Relaxed structures from a DFT study of the reaction C2H3O2* + H* → AcOH at a full inhibitor layer of acetic acid (bound by AcOH + OH* → C2H3O2* + H2O; 3.4 per nm²) on amorphous SiO2 with 4.1 OH per nm²

They can include metastable forms and reference structures, such as a clean host or a free molecule. Learned potentials proposed many of the starting structures, and made any amorphous part.

A slab (C8H18O63Si29), relaxed in r2SCAN+rVV10 with the first 34 atoms held:
118
Lattice="12.0481 0 0 -0.1842 12.0409 0 0 0 30" pbc="T T F"
H 6.495 8.504 6
H 1.397 2.37 6.221
H 5.891 4.253 6.189
H 11.44 11.547 6.235
O 0.269 11.591 6.618
O 0.771 2.226 6.933
O 8.161 3.645 7.092
H 10.633 4.226 7.212
Si 6.606 3.958 7.436
Si 6.571 8.685 7.449
Si 0.771 0.764 7.654
O 7.192 10.182 7.744
H 2.94 4.14 7.884
Si 9.444 3.98 8.027
O 5.941 2.668 8.148
O 7.549 7.546 8.092
O 5.076 8.57 8.086
O 2.237 0.405 8.21
O 6.488 5.182 8.481
O 9.145 0.083 8.704
O 11.695 0.874 8.784
O 9.067 5.368 8.81
O 3.884 10.753 8.875
O 9.703 2.679 8.951
Si 7.654 6.183 8.968
Si 7.948 10.878 9.001
Si 3.326 0.06 9.346
Si 10.2 1.178 9.301
Si 4.285 9.267 9.312
O 8.806 9.659 9.647
O 2.968 8.441 9.835
O 6.863 11.426 10.101
O 5.329 9.28 10.562
O 2.308 11.819 10.685
Si 3.043 4.3 9.334
O 3.081 5.894 9.496
Si 5.361 2.498 9.638
O 4.471 1.156 9.655
O 4.399 3.73 10.004
O 1.824 3.608 10.147
O 7.328 6.425 10.531
O 6.628 2.589 10.629
Si 2.861 7.033 10.587
O 10.384 1.12 10.9
Si 9.128 9.471 11.243
O 1.398 6.787 11.252
O 11.76 3.319 11.539
O 4.092 7.095 11.65
O 10.597 10.021 11.558
O 9.085 3.211 11.739
Si 1.327 3.323 11.663
Si 7.094 11.549 11.718
O 8.989 7.947 11.773
Si 10.494 2.393 11.902
Si 7.641 2.458 11.863
O 8.045 0.897 11.998
Si 7.678 7.015 11.985
Si 5.001 8.424 11.957
Si 1.963 0.287 12.119
O 8.058 10.324 12.1
O 1.958 1.924 12.211
O 0.259 11.843 12.261
O 6.414 7.879 12.539
O 1.74 4.589 12.633
Si 1.165 6.116 12.71
Si 11.366 10.677 12.816
O 5.852 11.578 12.761
O 7.998 5.83 13.048
O 4.156 9.321 12.997
O 6.919 2.898 13.226
O 2.686 11.567 13.207
O 11.684 6.066 13.28
O 10.783 1.887 13.406
O 0.201 9.454 13.41
O 1.872 7.204 13.707
O 10.299 11.344 13.869
Si 3.391 10.352 14.004
Si 1.102 8.506 14.355
Si 5.885 11.729 14.416
Si 10.221 0.808 14.457
Si 8.512 5.245 14.456
Si 7.521 2.375 14.68
O 8.742 3.689 14.684
O 8.719 1.227 14.839
Si 11.315 6.355 14.848
O 6.311 1.188 14.915
O 2.315 9.46 14.88
O 7.1 10.681 14.85
O 4.495 11.068 14.946
O 9.705 6.214 14.985
O 0.943 0.107 15.23
O -0.036 7.766 15.31
O 7.191 5.513 15.533
H 9.377 9.672 15.574
O -0.036 5.101 15.688
H 8.136 8.459 15.808
O 10.996 0.855 15.932
O 6.643 3.344 15.947
C 0.176 0.325 16.134
C 6.528 4.585 16.137
C 7.47 10.448 16.13
C 8.532 9.395 16.207
H 4.651 5.408 16.524
C 11.754 4.975 17.015
C 5.508 5.055 17.105
O 6.976 11.021 17.068
H 11.61 2.894 17.206
H 1.219 3.473 17.19
H 8.85 9.251 17.236
C 0.44 0.009 17.571
C 0.22 3.688 17.568
O 11.142 5.815 17.625
H 5.887 5.904 17.67
H 1.32 11.896 17.728
H 5.191 4.242 17.751
H 11.771 11.126 17.813
H 0.049 0.783 18.228
H 0.202 3.713 18.653
